Relaxed structures: amorphous Co76B13Hf11

A learned potential made each cell by melting and quenching, and DFT then relaxed it at 0 K.

A cell of the glass, with its volume free (B13Co75Hf11), relaxed in r2SCAN:
99
Lattice="10.3648 0 0 0 10.3648 0 0 0 10.3648" pbc="T T T"
Co 4.019 5.962 0.201
Co 9.304 9.633 0.324
Co 10.337 5.794 0.728
Co 5.86 1.992 0.768
B 7.718 3.154 0.811
Co 1.958 2.479 0.852
Co 8.255 7.354 0.871
Co 4.802 8.248 0.987
Co 5.939 4.368 1.184
Co 2.141 6.335 1.632
B 0.568 9.806 1.574
Co 3.269 4.207 1.703
Co 2.529 8.794 1.665
Co 7.469 0.589 1.771
Co 0.13 7.858 1.84
Hf 9.779 1.667 1.93
Co 8.636 4.636 1.928
Co 6.235 6.604 1.911
Co 2.176 0.603 2.212
Co 0.851 4.099 2.193
Hf 4.904 0.268 2.43
B 3.167 2.29 2.578
Co 8.792 9.282 2.609
Co 6.589 8.749 2.709
Co 7.288 2.646 2.829
Co 4.883 3.154 2.942
Co 4.467 5.697 3.017
Co 8.217 6.897 3.237
Co 4.227 7.974 3.18
Co 0.008 5.828 3.379
Co 1.755 7.56 3.621
Co 1.369 2.321 3.694
Co 0.552 9.961 3.674
Co 9.405 3.558 3.902
Hf 6.801 4.787 4.043
Co 2.481 5.298 4.001
Co 2.825 9.566 4.092
Co 7.244 0.663 4.191
Co 3.832 1.267 4.261
B 5.853 2.343 4.456
Co 5.946 7.171 4.487
Co 9.87 7.885 4.466
B 9.035 10.02 4.471
Co 9.671 1.44 4.816
Co 7.656 8.746 4.94
Co 5.41 9.588 5.012
Co 0.896 4.233 5.291
B 7.762 6.773 5.377
B 1.395 8.722 5.351
Hf 3.294 3.141 5.499
Co 4.667 5.225 5.531
Co 9.068 5.278 5.548
Co 7.69 2.801 5.58
Co 1.561 1.03 5.654
Co 0.964 6.539 5.666
Hf 3.583 7.495 5.847
B 5.802 3.515 5.93
Co 10.145 9.628 6.07
Co 5.493 1.45 6.198
Co 3.396 10.074 6.212
Co 9.982 2.938 6.508
Co 9.003 7.564 6.814
Co 6.328 7.858 6.773
B 10.326 1.02 6.95
Hf 7.768 0.334 6.955
Co 2.432 5.15 7.056
Hf 6.921 5.295 7.269
B 6.619 2.778 7.378
Co 0.984 8.016 7.479
Co 5.26 9.778 7.638
Co 3.603 1.33 7.713
Co 4.66 3.59 7.667
Co 1.495 0.024 7.921
Co 4.502 6.162 7.933
Hf 10.244 5.354 7.967
Co 8.519 3.253 8.128
Co 3.124 8.739 8.221
Hf 1.71 2.761 8.311
Co 9.661 9.524 8.411
Co 5.773 1.438 8.725
Co 7.669 7.711 8.712
Co 9.841 1.464 8.818
B 3.367 4.757 8.868
Co 2.165 6.614 9.011
Co 5.084 7.991 9.069
B 5.095 4.774 9.322
Co 6.595 3.56 9.379
Co 9.847 7.416 9.492
Co 8.343 5.138 9.939
Hf 3.548 0.29 10.021
Co 7.937 1.556 9.954
Co 4.066 3.071 10.02
Co 6.345 6.248 9.957
Co 1.305 8.741 9.97
Co 1.802 4.587 10.169
B 3.196 7.915 10.211
Hf 6.688 9.623 10.182
Co 0.981 0.671 10.312
Co 9.978 3.414 10.255

A cell of the glass, with its volume free (B13Co77Hf11), relaxed in r2SCAN:
101
Lattice="10.4281 0 0 0 10.4281 0 0 0 10.4281" pbc="T T T"
Co 8.965 1.137 0.071
Co 3.818 1.88 0.17
B 10.054 6.094 0.171
Co 3.611 9.932 0.336
Co 3.123 7.594 0.36
Co 5.121 4.057 0.739
B 5.146 5.978 0.89
Co 9.658 9.39 0.865
B 1.366 6.736 1.032
Co 1.767 3.081 1.07
Co 5.734 9.631 1.299
Co 3.142 5.449 1.495
Hf 7.741 5.529 1.495
Co 1.533 9.013 1.56
Co 0.496 5.039 1.693
Co 10.371 1.476 1.908
Co 10.047 7.35 1.928
Co 7.693 8.222 2.045
Co 2.446 0.885 2.116
Co 5.189 7.494 2.121
Co 8.839 3.194 2.375
Co 3.649 3.354 2.431
Hf 7.862 0.447 2.491
Co 6.489 3.27 2.549
Hf 4.967 1.213 2.657
Co 3.743 9.186 2.657
Co 2.325 7.131 2.914
Co 5.193 5.189 2.965
B 9.609 4.839 3.125
Co 10.031 9.694 3.111
Co 1.016 3.375 3.325
Co 8.822 6.513 3.8
Co 1.066 1.115 3.939
Co 6.629 6.839 3.85
Co 1.787 9.301 3.946
Co 5.926 9.26 3.934
B 3.205 0.295 4.025
Co 0.685 5.918 4.043
Co 9.368 1.798 4.271
Co 2.993 2.325 4.33
Co 4.306 7.192 4.261
Co 7.028 2.071 4.395
Co 8.182 8.718 4.395
Co 5.122 3.422 4.69
Hf 2.98 4.905 4.796
Co 10.406 8.023 4.775
Co 9.917 4.101 4.987
B 5.319 5.682 5.121
Hf 7.473 4.558 5.187
Co 4.808 0.9 5.261
Co 3.938 9.125 5.269
Co 2.161 7.349 5.463
Co 10.142 10.33 5.505
Co 7.462 0.147 5.601
Co 2.381 0.507 5.823
B 1.339 9.224 5.92
Co 9.258 6.464 6.122
Co 6.42 7.344 6.124
Co 8.686 2.21 6.423
Hf 1.05 2.588 6.49
Co 0.967 5.589 6.467
Co 3.646 2.79 6.599
Co 4.141 6.874 6.788
Co 8.54 8.718 6.75
Co 5.617 9.629 6.876
Hf 6.125 2.146 6.994
B 9.205 0.257 7.138
Co 5.449 4.896 7.077
Co 2.797 8.901 7.212
Co 0.356 8.048 7.262
Co 9.496 4.261 7.359
Co 2.943 4.754 7.644
Co 0.921 10.412 7.699
Co 7.723 6.24 7.801
Hf 3.523 0.72 8.179
B 0.983 4.492 8.227
B 5.726 6.795 8.221
Co 7.634 0.522 8.296
Co 2.23 6.953 8.335
Co 9.806 1.751 8.408
Co 7.646 3.618 8.418
Co 7.003 8.503 8.429
Co 10.228 6.128 8.57
Co 4.633 3.368 8.828
Co 4.38 8.33 8.79
Co 9.496 9.534 8.912
Co 1.999 2.881 9.007
B 2.355 9.007 9.212
Co 4.219 5.804 9.428
Co 5.601 10.339 9.419
B 8.577 5.413 9.48
Co 6.503 5.23 9.586
Co 0.669 7.975 9.924
Co 1.747 5.271 9.976
Co 8.504 7.416 10.087
Hf 1.186 0.643 10.213
Hf 9.996 3.583 10.176
B 3.272 3.913 10.334
Co 6.011 7.524 10.334
Hf 6.65 2.204 10.417
Co 7.566 9.666 10.423

A cell of the glass, with its volume free (B13Co75Hf11), relaxed in r2SCAN:
99
Lattice="10.3621 0 0 0 10.3621 0 0 0 10.3621" pbc="T T T"
Co 0.255 3.858 0.063
Co 4.342 4.392 0.056
Co 7.218 7.498 0.14
Co 0.7 1.453 0.205
Co 2.239 5.751 0.173
Co 3.178 1.872 0.293
B 1.9 7.773 0.301
Co 8.622 0.77 0.365
Co 6.66 9.911 0.43
Hf 6.28 2.323 0.494
Co 6.749 5.045 0.519
B 2.34 3.762 0.728
B 0.617 6.962 1.276
Co 8.707 4.061 1.408
Co 8.896 6.484 1.548
Co 8.958 8.87 1.48
Co 4.413 10.258 1.523
Co 0.924 9.013 1.611
B 5.368 4.346 1.854
Co 0.628 5.105 1.949
Co 2.17 0.659 1.993
B 8.355 1.969 2.026
Co 4.796 6.326 2.139
B 8.063 0.171 2.224
Co 4.336 2.579 2.245
Co 2.5 7.064 2.209
B 4.087 8.302 2.166
Co 10.081 0.709 2.407
Co 1.62 2.798 2.41
Co 3.153 4.687 2.364
Hf 6.447 8.454 2.555
Co 6.295 0.812 2.804
Co 6.977 3.294 2.852
Co 7.042 5.746 2.925
Co 9.867 3.109 3.127
Co 2.689 9.255 3.214
Co 0.176 7.159 3.261
B 8.469 7.326 3.469
Co 3.944 0.755 3.77
Co 5.165 4.446 3.86
Co 9.139 5.356 3.927
Co 8.436 9.412 3.926
Co 0.431 9.351 4.005
Co 1.362 4.786 4.063
Co 4.403 7.914 4.086
Co 3.139 3.079 4.301
B 5.526 6.348 4.253
Co 1.505 1.011 4.427
Hf 8.413 1.534 4.526
Co 5.508 2.231 4.483
Co 2.093 7.448 4.604
B 1.102 2.922 4.733
Co 5.77 9.921 4.799
Co 3.506 5.604 5.005
Co 7.024 7.45 4.987
Co 7.3 3.898 5.205
Co 9.379 7.742 5.382
Co 3.191 9.621 5.443
Co 9.792 3.727 5.491
Co 4.685 3.666 6.134
Co 10.084 10.182 6.085
Co 3.292 1.501 6.152
Co 5.875 5.642 6.186
Hf 0.755 5.934 6.194
Co 8.456 5.612 6.377
Co 6.346 1.826 6.483
Co 2.214 3.727 6.5
Co 1.431 8.523 6.451
B 1.736 0.218 6.637
Co 0.615 1.924 6.632
Hf 4.775 7.862 6.676
Hf 7.686 9.657 6.674
Co 5.139 0.048 7.09
Co 8.556 2.211 7.101
Co 7.401 7.214 7.603
Co 9.8 7.775 7.637
Co 10.028 3.982 7.804
Co 3.157 9.66 7.938
Hf 6.877 4.055 7.999
Hf 3.583 5.398 7.982
Hf 4.339 2.387 8.346
Co 0.676 9.609 8.401
Co 2.039 1.264 8.48
Co 9.5 0.809 8.561
Co 2.14 7.661 8.617
Co 6.993 1.011 8.706
Co 0.965 5.687 8.653
Co 6.14 8.916 8.701
B 0.338 2.443 8.769
Co 5.864 6.218 8.998
Co 2.113 3.567 9.107
Co 8.479 9.076 9.269
Hf 8.913 5.789 9.376
Co 4.629 0.17 9.575
Co 8.654 2.894 9.606
Co 0.015 7.813 9.989
Hf 4.283 7.859 10.199
Co 2.29 9.841 10.212
B 10.186 9.872 10.35

A cell of the glass, with its volume free (B13Co77Hf11), relaxed in r2SCAN:
101
Lattice="10.429 0 0 0 10.429 0 0 0 10.429" pbc="T T T"
Co 5.997 8.966 0.041
Co 5.148 6.332 0.32
Co 3.432 2.472 0.431
Co 7.421 0.59 0.619
Hf 0.902 3.333 0.624
Co 0.499 6.152 0.572
Hf 7.966 7.128 0.567
Co 8.921 4.525 0.937
Co 5.179 4.199 1.025
Co 2.669 6.895 1.095
Co 1.286 0.759 1.166
Co 5.155 0.692 1.725
Co 3.002 4.614 1.71
Co 9.228 2.074 1.76
Co 4.845 8.056 1.845
Co 2.892 9.205 1.756
Hf 9.444 9.752 1.82
Co 6.88 2.618 2.037
B 9.529 6.069 2.268
Co 0.346 7.665 2.429
Co 6.727 9.377 2.461
B 7.701 0.829 2.573
Co 3.009 1.291 2.562
Co 4.766 5.962 2.722
Co 4.55 3.203 2.917
Hf 7.215 5.161 2.863
Co 1.202 5.473 2.869
Co 9.785 3.99 3.072
Co 8.286 7.659 3.318
Co 1.356 9.741 3.28
B 6.201 7.587 3.437
Co 0.22 1.472 3.493
Co 1.871 3.147 3.468
Co 2.534 7.48 3.472
Co 6.321 0.923 3.97
B 6.34 3.03 3.958
B 9.976 8.723 3.982
Co 8.357 2.223 4.058
Hf 4.268 9.693 4.053
Co 8.595 10.272 4.086
Co 3.241 5.038 4.167
Co 2.194 0.962 4.819
Co 4.339 1.941 4.807
Hf 9.979 6.283 4.802
Co 4.524 7.09 4.751
B 1.383 4.666 4.883
Co 6.634 9.019 4.919
Co 5.305 4.425 5.043
Co 7.867 4.208 5.071
Co 10.306 3.391 5.243
Co 0.203 10.109 5.338
B 9.619 1.361 5.431
Co 2.421 8.894 5.566
Co 2.046 6.5 5.663
Hf 6.922 6.541 5.739
Co 8.879 8.559 5.695
Co 2.636 3.237 5.778
Co 6.524 2.449 5.885
Co 7.811 0.406 6.185
Co 5.574 0.324 6.445
Co 0.913 1.836 6.699
Co 4.623 8.314 6.708
B 1.554 10.328 6.734
Co 9.143 4.902 6.845
Co 3.338 0.824 6.867
Co 8.683 2.534 6.889
Co 0.572 8.206 6.939
Co 4.588 2.961 6.983
Co 1.143 4.598 6.999
B 9.044 7.059 6.981
Hf 3.922 5.547 7.111
B 2.767 7.697 7.196
Co 6.577 4.582 7.299
B 0.076 6.254 7.472
Hf 9.775 0.028 7.828
Hf 7.172 8.618 7.811
Co 6.627 2.588 8.232
Co 2.491 9.359 8.161
Co 2.459 3.173 8.335
B 8.372 3.985 8.464
Co 8.019 6.087 8.494
Co 4.857 9.797 8.479
Co 10.315 2.838 8.585
Co 5.776 6.589 8.615
Co 1.69 6.751 8.594
Co 7.102 0.509 8.745
Co 4.318 1.647 8.834
Co 9.693 7.62 8.918
Co 1.753 1.115 9.124
Co 4.768 4.093 9.132
Co 10.211 5.048 9.15
Co 3.825 7.828 9.479
Co 2.744 5.056 9.844
Co 8.621 9.343 9.88
Co 8.35 2.646 9.991
Co 6.967 4.623 9.974
B 5.462 0.43 10.108
Co 9.937 0.987 10.171
Hf 1.109 8.826 10.253
Co 5.913 2.331 10.411
Co 3.452 10.412 10.385
